Relaxed structures from a DFT study of interstitial O near the interface of amorphous Al2O3 on amorphous InGaZnO4

They can include metastable forms and reference structures, such as a clean host or a free molecule. Learned potentials proposed many of the starting structures, and made any amorphous part.

A periodic cell (Al52Ga20In20O159Zn20, charge +2), relaxed in r2SCAN:
271
Lattice="11 0 0 0 11 0 0 0 25.6374" pbc="T T T"
O 7.576 9.489 0.238
Ga 8.309 3.761 0.311
O 0.287 9.93 0.26
In 2.587 3.958 0.514
Zn 6.96 0.262 0.701
Zn 3.558 0.549 0.699
O 5.71 7.192 0.675
Ga 5.703 5.306 1.085
O 8.984 5.338 1.091
In 3.588 7.519 1.097
In 9.417 9.106 1.052
O 5.859 3.243 1.184
In 10.962 6.155 1.174
O 1.404 7.733 1.164
O 3.85 5.39 1.354
O 9.106 2.679 1.607
Zn 0.009 2.914 1.649
O 3.349 9.839 1.641
O 3.11 2.207 1.672
O 0.431 0.99 1.756
Zn 1.472 9.659 1.852
O 0.948 4.493 2.196
O 5.837 0.304 2.385
O 8.791 10.636 2.449
O 9.646 7.566 2.54
Ga 5.79 2.14 2.581
O 6.406 5.57 2.877
Zn 8.454 5.842 2.934
Ga 10.364 0.33 3.078
O 4.301 7.713 3.11
Ga 2.855 2.032 3.463
Zn 8.858 2.905 3.496
O 0.398 9.758 3.502
In 4.269 9.9 3.53
O 7.158 2.14 3.834
O 1.032 6.729 3.754
O 4.602 2.719 3.911
Zn 4.981 4.725 3.96
Ga 1.342 4.886 3.986
Ga 10.727 8.016 3.974
In 7.363 10.938 4.103
O 9.386 4.576 4.234
O 2.938 0.403 4.272
Zn 2.855 7.146 4.255
In 6.036 7.339 4.297
O 1.649 3.029 4.374
O 10.111 1.498 4.481
O 6.021 9.404 4.502
O 3.216 5.223 4.601
O 7.946 6.928 4.974
Zn 1.585 10.193 5.04
O 2.949 8.844 5.143
O 8.765 10.072 5.432
Ga 5.764 2.465 5.48
O 6.183 4.281 5.549
Zn 0.158 2.955 5.659
O 10.683 8.199 5.785
O 6.612 0.927 5.932
O 0.871 4.912 5.928
In 8.295 5.021 5.914
O 5.108 6.834 6.168
In 9.763 0.552 6.433
In 2.82 4.095 6.405
In 8.669 8.261 6.55
O 4.188 2.407 6.609
Zn 0.319 6.569 6.682
O 0.815 10.78 6.736
In 3.877 8.281 6.932
Zn 2.789 0.932 7.01
O 9.789 2.619 7.052
O 1.561 2.533 7.171
O 9.442 6.329 7.3
O 4.173 10.388 7.29
Zn 5.73 5.381 7.358
O 1.742 7.7 7.596
In 6.357 10.849 7.64
O 7.511 4.456 7.783
O 7.052 8.854 7.753
Ga 0.783 9.304 7.864
O 8.451 0.426 8.11
O 4.029 4.566 8.13
In 8.125 2.567 8.482
Ga 4.408 2.671 8.543
O 6.106 1.902 8.617
O 10.123 9.062 8.68
In 0.278 2.999 8.766
Zn 8.741 5.528 8.936
O 3.324 1.139 9.071
O 4.218 8.299 9.055
Ga 3.873 10.202 9.184
O 5.98 6.06 9.334
O 1.95 9.747 9.328
Zn 2.13 7.63 9.56
In 6.354 8.147 9.569
O 10.96 1.15 9.668
O 9.497 3.819 9.658
O 5.671 10.423 9.832
In 9.386 10.875 9.922
O 1.709 3.836 10.026
Zn 1.684 0.519 10.094
Ga 4.481 5.235 10.063
O 8.333 7.076 10.095
Ga 9.984 7.924 10.247
O 0.411 6.826 10.316
O 4.536 3.363 10.361
Zn 6.131 1.345 10.51
O 8.095 1.486 10.544
O 3.072 6.394 10.695
Ga 2.936 2.986 11.227
Zn 7.142 5.87 11.369
O 9.854 9.417 11.372
In 1.126 5.228 11.523
O 2.28 1.354 11.714
In 9.172 2.808 11.681
Ga 4.23 7.477 11.726
O 3.421 9.335 11.735
O 5.261 5.784 11.838
O 5.947 8.388 11.757
Zn 5.176 10.295 12.078
O 5.273 1.204 12.191
O 0.003 3.372 12.325
O 8.126 4.542 12.338
O 2.79 4.232 12.563
O 8.384 7.082 12.675
O 10.214 0.789 12.76
Ga 0.94 1.495 12.932
Ga 10.616 9.886 13.052
O 0.82 8.336 13.261
Ga 2.489 9.261 13.306
Zn 4.376 4.871 13.412
O 0.375 5.597 13.448
O 4.112 7.592 13.568
Ga 5.968 1.992 13.655
O 7.854 2.159 13.661
O 7.907 7.629 13.711
Ga 5.968 8.266 13.764
O 1.374 10.742 13.841
O 5.915 3.803 13.932
Al 7.745 4.08 14.027
O 6.052 10.076 14.035
Al 0.057 3.99 14.125
O 0.985 2.495 14.39
Al 0.612 6.995 14.416
O 9.515 9.93 14.523
In 9.277 1.067 14.848
O 9.4 3.804 14.836
O 7.439 5.585 15.054
O 3.063 9.233 15.093
O 5.335 1.442 15.341
O 4.153 5.658 15.348
O 2.012 6.717 15.404
O 10.207 7.209 15.433
Al 3.684 7.495 15.399
O 5.734 7.57 15.501
Al 6.119 10.866 15.633
Al 1.88 10.412 15.686
O 3.078 3.386 15.844
Al 5.819 5.71 15.948
Al 9.83 8.918 15.923
O 0.662 4.295 15.987
Al 2.453 5.046 16.024
Al 8.686 6.465 16.037
Al 1.418 2.522 16.112
O 7.768 0.284 16.19
O 2.221 0.976 16.298
Al 4.605 2.738 16.417
O 0.414 9.627 16.389
O 10.511 1.88 16.465
O 8.276 8.201 16.455
Al 9.778 3.561 16.683
O 5.756 4.079 16.796
O 5.528 9.733 16.845
Al 6.6 8.232 17.021
O 8.066 2.792 17.236
O 8.94 5.14 17.193
O 3.84 7.657 17.299
O 6.674 6.347 17.473
Al 7.287 4.318 17.67
O 2.69 10.133 17.68
Al 7.872 1.125 17.771
O 2.445 5.249 17.795
O 4.287 1.894 17.919
Al 4.162 9.292 17.874
O 1.53 2.588 18.046
Al 0.931 9.568 18.126
Al 2.617 1.028 18.153
Al 2.697 6.862 18.401
O 10.318 3.515 18.5
O 1.339 7.926 18.579
O 6.479 0.52 18.668
O 9.311 0.806 18.75
Al 10.873 1.789 18.672
Al 1.16 4.302 18.674
O 10.201 9.098 18.692
O 0.871 0.22 18.834
O 6.782 8.495 18.779
O 0.122 5.734 18.976
Al 7.221 6.772 19.216
Al 9.46 5.02 19.288
Al 10.68 7.439 19.34
O 7.507 4.695 19.385
O 8.953 6.805 19.407
Al 5.105 1.496 19.484
O 4.545 9.319 19.647
Al 9.458 10.324 19.711
Al 6.376 9.967 19.835
O 3.324 0.868 19.891
O 3.47 6.715 19.971
O 1.918 4.228 20.349
O 5.954 6.365 20.386
O 0.454 1.932 20.457
O 5.974 2.784 20.471
O 7.975 10.214 20.566
Al 0.976 0.21 20.741
Al 6.156 4.598 20.823
Al 4.855 7.75 20.777
O 5.544 0.336 20.898
O 2.053 9.754 20.861
O 9.792 4.668 21.003
Al 3.752 10.459 20.973
Al 2.969 5.46 21.096
O 0.114 7.464 21.065
O 10.435 10.411 21.128
Al 1.325 2.993 21.499
O 6.208 8.768 21.483
O 4.393 4.566 21.669
Al 6.593 1.638 21.838
Al 1.674 8.188 21.817
Al 0.07 5.756 21.876
O 3.617 8.253 22.027
O 1.841 6.287 22.174
Al 7.59 9.611 22.181
O 8.258 2.328 22.27
O 7.189 4.847 22.328
Al 8.853 4.165 22.424
O 2.719 2.445 22.509
O 1.012 0.491 22.553
O 0.509 3.998 22.668
O 3.868 10.92 22.787
Al 4.156 3.362 22.945
Al 10.614 10.26 22.906
O 6.981 0.099 23.038
O 9.071 9.079 23.019
O 9.798 5.932 23.137
O 5.617 2.386 23.151
Al 2.483 0.856 23.332
O 0.782 8.88 23.303
O 5.029 6.446 23.615
Al 6.584 5.769 23.726
Al 4.153 7.918 23.658
Al 9.288 7.463 23.791
Al 5.348 10.834 23.776
Al 8.706 1.714 23.89
O 10.009 0.538 24.215
O 9.333 3.532 24.208
O 7.585 7.173 24.211
O 5.365 9.127 24.276
Al 0.117 3.952 24.35
O 4.071 3.481 24.709
O 2.837 8.057 24.791
O 2.159 0.54 24.992
Al 5.723 2.647 25.04
Al 1.056 8.41 25.039
O 6.708 4.617 25.11
O 7.513 1.961 25.202
O 1.013 5.168 25.233
Al 6.565 8.228 25.223
O 5.208 0.816 25.265
O 10.283 7.677 25.25
O 0.609 2.595 25.362
Al 0.456 0.763 25.523

A periodic cell (Al52Ga20In20O159Zn20, charge +1, net moment 1 μB), relaxed in r2SCAN:
271
Lattice="11 0 0 0 11 0 0 0 25.6374" pbc="T T T"
O 7.59 9.489 0.232
O 0.298 9.93 0.243
Ga 8.314 3.766 0.318
In 2.592 3.965 0.503
Zn 6.976 0.267 0.689
Zn 3.57 0.556 0.688
O 5.721 7.189 0.658
Ga 5.713 5.311 1.094
O 8.991 5.347 1.084
In 3.6 7.524 1.091
O 1.412 7.734 1.142
In 9.432 9.103 1.056
O 5.88 3.248 1.188
In 10.974 6.155 1.176
O 3.859 5.396 1.34
O 3.116 2.219 1.647
O 9.102 2.684 1.617
Zn 0.008 2.907 1.64
O 3.38 9.821 1.6
O 0.437 0.987 1.743
Zn 1.498 9.665 1.83
O 0.958 4.481 2.189
O 5.869 0.316 2.367
O 8.82 10.63 2.448
O 9.664 7.556 2.543
Ga 5.845 2.147 2.593
O 6.426 5.578 2.887
Zn 8.468 5.835 2.936
Ga 10.392 0.324 3.086
O 4.336 7.707 3.107
Ga 2.886 2.04 3.44
Zn 8.894 2.91 3.521
O 0.43 9.749 3.482
In 4.324 9.89 3.487
O 1.077 6.725 3.709
O 7.199 2.131 3.854
O 4.63 2.723 3.903
Zn 5.023 4.728 3.993
Ga 1.378 4.884 3.975
Ga 10.762 8.003 3.967
In 7.403 10.938 4.119
O 2.977 0.379 4.167
O 9.378 4.599 4.251
Zn 2.891 7.148 4.261
In 6.068 7.343 4.348
O 1.686 3.023 4.375
O 10.148 1.499 4.484
O 6.065 9.398 4.462
O 3.246 5.221 4.601
Zn 1.653 10.197 4.992
O 7.968 6.965 5.064
O 2.993 8.833 5.163
O 8.813 10.084 5.433
Ga 5.745 2.451 5.5
O 6.2 4.26 5.58
Zn 0.185 2.955 5.667
O 10.746 8.181 5.767
O 6.501 0.862 5.892
O 0.889 4.919 5.899
In 8.327 5.06 5.96
O 5.104 6.832 6.196
In 2.834 4.099 6.41
In 9.827 0.535 6.463
O 4.173 2.393 6.631
Zn 0.339 6.557 6.698
In 8.764 8.324 6.663
O 0.942 10.826 6.687
In 3.861 8.264 6.983
Zn 2.757 0.928 7.079
O 9.807 2.627 7.051
O 1.565 2.57 7.198
O 4.161 10.375 7.346
Zn 5.748 5.39 7.388
O 9.487 6.336 7.359
O 1.734 7.679 7.647
In 6.33 10.841 7.647
O 7.529 4.499 7.826
O 7.063 8.86 7.825
Ga 0.791 9.314 7.795
O 8.389 0.5 8.036
O 4.035 4.571 8.129
O 10.049 9.283 8.331
In 8.119 2.588 8.491
O 6.098 1.89 8.647
Ga 4.413 2.67 8.567
In 0.272 3.009 8.783
Zn 8.783 5.572 9.001
O 3.316 1.136 9.12
O 4.209 8.292 9.097
Ga 3.856 10.182 9.241
O 1.91 9.731 9.323
O 5.958 6.072 9.372
Zn 2.009 7.662 9.641
In 6.317 8.147 9.624
O 10.933 1.148 9.656
O 9.495 3.814 9.673
In 9.397 10.784 9.76
O 5.667 10.386 9.89
O 1.709 3.828 10.04
Zn 1.638 0.487 10.11
Ga 4.43 5.266 10.052
O 8.272 7.034 10.273
O 4.533 3.398 10.364
Zn 6.185 1.27 10.539
O 8.132 1.403 10.528
O 0.324 6.814 10.512
O 3.025 6.396 10.678
Ga 9.836 7.683 11.015
Ga 2.947 2.941 11.203
O 9.949 9.496 11.345
Zn 7.095 5.77 11.439
In 1.178 5.196 11.593
O 2.257 1.33 11.712
In 9.191 2.739 11.673
O 3.378 9.351 11.728
Ga 4.164 7.453 11.832
O 5.209 5.817 11.881
O 5.851 8.434 11.945
O 5.235 1.229 12.194
Zn 5.046 10.328 12.162
O 0.006 3.381 12.346
O 8.144 4.457 12.31
O 2.781 4.142 12.579
O 10.19 0.853 12.819
Ga 0.945 1.504 12.948
O 9.125 7.618 12.935
O 7.855 7.275 13.021
Ga 10.584 9.953 13.108
O 0.665 8.335 13.343
Ga 2.41 9.096 13.292
Zn 4.314 4.865 13.414
O 0.405 5.587 13.535
O 3.383 7.38 13.471
Ga 5.932 2.015 13.663
O 7.802 2.142 13.698
Ga 6.432 8.412 13.765
O 1.354 10.72 13.809
O 5.89 3.833 13.949
Al 7.752 4.054 13.999
O 6.22 10.181 14.043
Al 0.049 3.969 14.141
O 0.989 2.488 14.419
Al 0.587 6.988 14.521
O 9.479 9.987 14.572
O 9.401 3.734 14.847
In 9.253 1.115 14.885
O 7.468 5.568 15.012
O 3.096 9.261 15.07
O 4.118 5.671 15.332
Al 3.622 7.49 15.315
O 5.689 7.582 15.251
O 5.309 1.452 15.352
O 10.177 7.203 15.545
O 1.942 6.74 15.589
Al 1.883 10.425 15.615
Al 6.148 10.916 15.66
Al 5.822 5.663 15.821
O 3.061 3.395 15.859
Al 9.81 8.941 15.948
O 0.638 4.274 16.041
Al 1.415 2.512 16.137
Al 2.433 5.051 16.066
Al 8.623 6.469 16.07
O 7.778 0.301 16.24
O 2.227 0.965 16.295
O 8.171 8.242 16.299
Al 4.584 2.74 16.424
O 0.436 9.629 16.354
O 10.524 1.869 16.515
Al 9.801 3.562 16.697
O 5.748 4.08 16.765
O 5.505 9.728 16.783
Al 6.522 8.222 16.941
O 8.916 5.12 17.191
O 8.066 2.777 17.253
O 6.665 6.386 17.346
O 3.902 7.651 17.267
Al 7.274 4.29 17.637
O 2.706 10.138 17.701
Al 7.871 1.124 17.808
O 2.48 5.226 17.833
O 4.283 1.899 17.93
Al 4.169 9.291 17.853
O 1.538 2.579 18.06
Al 0.952 9.569 18.085
Al 2.617 1.014 18.157
Al 2.719 6.868 18.363
O 10.314 3.511 18.513
O 1.356 7.931 18.555
O 10.192 9.093 18.616
O 6.458 0.505 18.66
Al 10.871 1.782 18.659
Al 1.154 4.303 18.674
O 6.753 8.493 18.708
O 0.863 0.208 18.825
O 9.307 0.806 18.776
O 0.113 5.738 18.923
Al 9.454 5.037 19.246
Al 7.201 6.776 19.151
O 7.466 4.727 19.337
O 8.937 6.821 19.327
Al 10.688 7.435 19.299
Al 5.097 1.49 19.491
O 4.548 9.32 19.632
Al 9.472 10.299 19.689
Al 6.373 9.951 19.811
O 3.321 0.864 19.901
O 3.458 6.728 19.958
O 5.943 6.375 20.34
O 1.897 4.234 20.353
O 0.455 1.923 20.45
O 5.984 2.786 20.457
O 7.982 10.173 20.53
Al 0.978 0.203 20.729
Al 6.148 4.611 20.8
Al 4.846 7.75 20.757
O 5.553 0.334 20.894
O 2.051 9.747 20.851
O 9.769 4.702 20.969
O 0.099 7.473 21.026
Al 3.749 10.442 20.972
Al 2.955 5.469 21.083
O 10.439 10.396 21.11
Al 1.311 2.993 21.494
O 6.209 8.76 21.459
O 4.387 4.569 21.646
Al 6.599 1.644 21.831
Al 0.061 5.78 21.838
Al 1.656 8.175 21.789
O 3.62 8.266 22.011
O 1.835 6.289 22.169
Al 7.59 9.606 22.158
O 8.264 2.339 22.261
O 7.187 4.858 22.306
Al 8.863 4.189 22.409
O 1.015 0.483 22.542
O 2.71 2.459 22.511
O 0.466 3.991 22.647
O 3.87 10.926 22.78
Al 4.157 3.372 22.934
Al 10.614 10.254 22.892
O 6.985 0.098 23.016
O 9.067 9.082 23.008
O 5.619 2.396 23.139
O 9.796 5.939 23.117
Al 2.483 0.861 23.322
O 0.775 8.87 23.287
O 5.032 6.448 23.587
Al 4.157 7.922 23.64
Al 6.585 5.769 23.716
Al 9.291 7.467 23.781
Al 5.354 10.837 23.764
Al 8.72 1.732 23.882
O 10.012 0.542 24.2
O 9.327 3.546 24.206
O 7.588 7.173 24.199
Al 0.113 3.957 24.339
O 5.376 9.128 24.26
O 4.08 3.491 24.699
O 2.845 8.057 24.776
O 2.165 0.55 24.983
Al 5.733 2.658 25.034
Al 1.063 8.406 25.023
O 6.709 4.615 25.099
O 5.216 0.823 25.249
O 7.521 1.962 25.192
O 1.015 5.168 25.223
O 10.285 7.676 25.243
Al 6.576 8.232 25.213
O 0.6 2.595 25.347
Al 0.459 0.763 25.512

A periodic cell (Al52Ga20In20O159Zn20), relaxed in r2SCAN:
271
Lattice="11 0 0 0 11 0 0 0 25.6374" pbc="T T T"
O 7.578 9.484 0.223
Ga 8.31 3.763 0.307
O 0.289 9.933 0.261
In 2.578 3.954 0.499
Zn 6.955 0.255 0.682
Zn 3.555 0.546 0.689
O 5.723 7.193 0.676
In 9.418 9.098 1.044
Ga 5.702 5.304 1.074
O 8.983 5.338 1.091
In 3.59 7.516 1.079
O 1.402 7.732 1.145
O 5.852 3.234 1.174
In 10.961 6.156 1.167
O 3.848 5.39 1.32
O 9.096 2.669 1.596
Zn 10.996 2.912 1.641
O 3.356 9.825 1.61
O 0.426 0.992 1.748
O 3.097 2.207 1.651
Zn 1.481 9.65 1.851
O 0.944 4.485 2.179
O 5.84 0.291 2.358
O 8.803 10.62 2.439
O 9.654 7.556 2.531
Ga 5.803 2.123 2.569
O 6.405 5.551 2.862
Zn 8.46 5.829 2.945
Ga 10.377 0.31 3.075
O 4.3 7.699 3.086
Ga 2.848 2.02 3.443
Zn 8.864 2.886 3.493
O 0.408 9.741 3.497
In 4.272 9.878 3.508
O 1.057 6.72 3.716
O 7.168 2.112 3.819
O 4.602 2.687 3.889
Zn 4.991 4.698 3.959
Ga 1.341 4.876 3.971
Ga 10.743 7.992 3.967
In 7.381 10.92 4.101
O 2.913 0.366 4.196
O 9.389 4.556 4.232
O 1.632 3.008 4.35
Zn 2.884 7.114 4.271
In 6.045 7.323 4.272
O 10.112 1.478 4.47
O 6.037 9.384 4.451
O 3.212 5.183 4.56
O 7.948 6.897 4.967
O 2.962 8.826 5.13
Zn 1.598 10.169 5.05
O 8.787 10.05 5.424
Ga 5.741 2.429 5.482
O 6.182 4.243 5.527
Zn 0.147 2.955 5.652
O 10.687 8.152 5.769
O 6.586 0.882 5.906
O 0.874 4.911 5.904
In 8.31 4.993 5.93
O 5.05 6.813 6.086
In 9.784 0.535 6.434
In 2.814 4.062 6.384
O 4.166 2.35 6.573
In 8.692 8.236 6.568
Zn 0.323 6.552 6.723
O 0.827 10.744 6.741
In 3.883 8.27 6.938
Zn 2.765 0.92 7.048
O 9.767 2.615 7.019
O 1.533 2.52 7.157
Zn 5.683 5.37 7.307
O 9.439 6.292 7.313
O 4.147 10.384 7.272
O 1.754 7.688 7.618
In 6.357 10.824 7.635
O 7.048 8.819 7.732
O 7.491 4.421 7.766
Ga 0.803 9.291 7.918
O 8.451 0.411 8.078
O 4.013 4.515 8.059
In 8.122 2.551 8.485
Ga 4.42 2.688 8.527
O 6.104 1.896 8.596
O 10.123 9.022 8.665
In 0.273 3.016 8.767
Zn 8.642 5.515 8.964
O 4.214 8.316 9.045
O 3.337 1.155 9.075
O 5.933 6.112 9.15
Ga 3.891 10.209 9.179
O 1.968 9.761 9.354
O 10.976 1.127 9.58
O 9.491 3.804 9.643
Zn 2.232 7.614 9.596
In 6.389 8.118 9.59
O 5.703 10.421 9.753
In 9.395 10.868 9.887
O 1.721 3.839 10.013
Zn 1.69 0.538 10.101
O 8.36 7.057 10.115
Ga 4.677 5.257 10.17
O 4.573 3.384 10.35
O 0.481 6.856 10.338
Ga 10.002 7.905 10.301
Zn 6.133 1.294 10.501
O 8.098 1.454 10.52
O 3.2 6.393 10.748
Ga 2.965 3.005 11.212
O 9.933 9.466 11.316
In 1.175 5.236 11.522
O 2.277 1.382 11.711
In 9.165 2.779 11.685
O 6.023 8.444 11.739
O 5.473 5.824 11.838
Zn 7.48 6.103 11.822
Ga 4.345 7.489 11.792
O 3.453 9.307 11.774
O 5.246 1.142 12.168
Zn 5.213 10.24 12.197
O 0.023 3.36 12.295
O 8.055 4.359 12.371
O 2.845 4.256 12.544
O 10.184 0.808 12.738
O 8.642 7.274 12.817
Ga 0.911 1.51 12.914
Ga 10.534 9.881 13.049
O 0.798 8.367 13.224
Ga 2.435 9.316 13.276
Zn 4.443 4.914 13.389
O 0.388 5.584 13.427
O 4.312 7.553 13.611
Ga 5.888 1.897 13.677
O 7.764 2.05 13.76
O 1.352 10.773 13.839
O 5.809 3.69 13.942
Ga 6.187 8.234 13.863
Al 7.657 3.947 14.052
Al 0.032 3.984 14.095
O 7.925 7.596 14.055
O 6.049 10.069 14.096
O 0.952 2.487 14.392
Al 0.591 7.014 14.364
O 9.531 9.997 14.572
O 9.387 3.734 14.801
In 9.267 1.099 14.901
O 3.044 9.233 15.049
O 7.311 5.365 15.146
O 2.013 6.734 15.332
O 5.271 1.397 15.39
O 4.124 5.649 15.36
O 10.219 7.242 15.399
Al 3.708 7.504 15.37
O 5.731 7.553 15.604
Al 8.594 6.529 15.732
Al 1.86 10.415 15.67
Al 6.123 10.86 15.684
O 3.041 3.389 15.854
Al 9.811 8.914 15.93
O 0.632 4.313 15.962
Al 2.428 5.065 15.992
Al 5.753 5.694 16.02
Al 1.393 2.536 16.113
O 7.759 0.301 16.248
O 2.177 0.977 16.305
Al 4.573 2.743 16.428
O 0.41 9.623 16.399
O 10.509 1.92 16.521
O 8.281 8.196 16.521
Al 9.775 3.648 16.656
O 5.688 4.07 16.887
O 5.534 9.732 16.9
O 8.938 5.24 17.092
Al 6.609 8.214 17.073
O 8.063 2.851 17.222
O 3.784 7.678 17.288
Al 7.304 4.413 17.605
O 6.607 6.329 17.551
O 2.679 10.15 17.692
Al 7.851 1.194 17.787
O 2.401 5.277 17.768
O 4.246 1.888 17.932
Al 4.141 9.293 17.873
O 1.518 2.614 18.05
Al 0.914 9.586 18.128
Al 2.587 1.038 18.153
Al 2.663 6.877 18.394
O 10.31 3.575 18.483
Al 10.849 1.828 18.623
O 1.324 7.956 18.616
O 6.466 0.562 18.688
Al 1.143 4.329 18.674
O 10.189 9.131 18.715
O 0.848 0.244 18.826
O 9.285 0.859 18.77
O 6.772 8.495 18.829
O 0.133 5.766 19.035
Al 7.226 6.765 19.235
Al 9.46 5.056 19.283
O 7.524 4.708 19.368
Al 10.66 7.47 19.371
Al 5.077 1.515 19.486
O 8.947 6.825 19.453
O 4.531 9.335 19.651
Al 9.442 10.367 19.71
Al 6.361 9.992 19.831
O 3.288 0.882 19.914
O 3.48 6.718 19.948
O 1.94 4.229 20.337
O 0.438 1.961 20.44
O 5.964 6.373 20.422
O 5.965 2.794 20.475
O 7.959 10.245 20.569
Al 0.963 0.242 20.726
Al 6.17 4.603 20.803
Al 4.857 7.762 20.759
O 5.521 0.351 20.905
O 2.029 9.768 20.868
O 9.788 4.672 21
Al 3.728 10.462 20.971
Al 2.971 5.473 21.084
O 0.075 7.508 21.099
O 10.415 10.457 21.13
Al 1.327 3.006 21.48
O 6.192 8.787 21.5
O 4.395 4.581 21.67
Al 6.586 1.644 21.828
Al 0.064 5.781 21.845
Al 1.649 8.191 21.804
O 3.61 8.256 22.012
O 1.839 6.294 22.156
Al 7.587 9.621 22.174
O 8.255 2.327 22.264
O 7.191 4.841 22.327
Al 8.858 4.167 22.414
O 1.003 0.518 22.546
O 2.72 2.455 22.503
O 0.51 4.001 22.656
O 3.854 10.918 22.789
Al 4.156 3.372 22.933
Al 10.613 10.275 22.895
O 6.978 0.106 23.039
O 9.067 9.09 23.014
O 5.614 2.39 23.147
O 9.806 5.928 23.139
Al 2.475 0.869 23.323
O 0.783 8.904 23.306
O 5.032 6.455 23.633
Al 4.148 7.923 23.64
Al 6.585 5.768 23.715
Al 9.293 7.468 23.77
Al 5.34 10.832 23.762
Al 8.7 1.715 23.882
O 10.004 0.541 24.217
O 9.329 3.53 24.203
O 7.589 7.173 24.196
Al 0.113 3.961 24.333
O 5.358 9.129 24.275
O 4.069 3.483 24.699
O 2.835 8.058 24.777
O 2.153 0.548 24.984
Al 5.718 2.643 25.031
Al 1.056 8.418 25.03
O 6.709 4.619 25.105
O 7.506 1.959 25.192
O 1.009 5.172 25.224
O 10.281 7.681 25.238
Al 6.564 8.223 25.207
O 5.2 0.815 25.25
O 0.603 2.602 25.352
Al 0.452 0.766 25.518
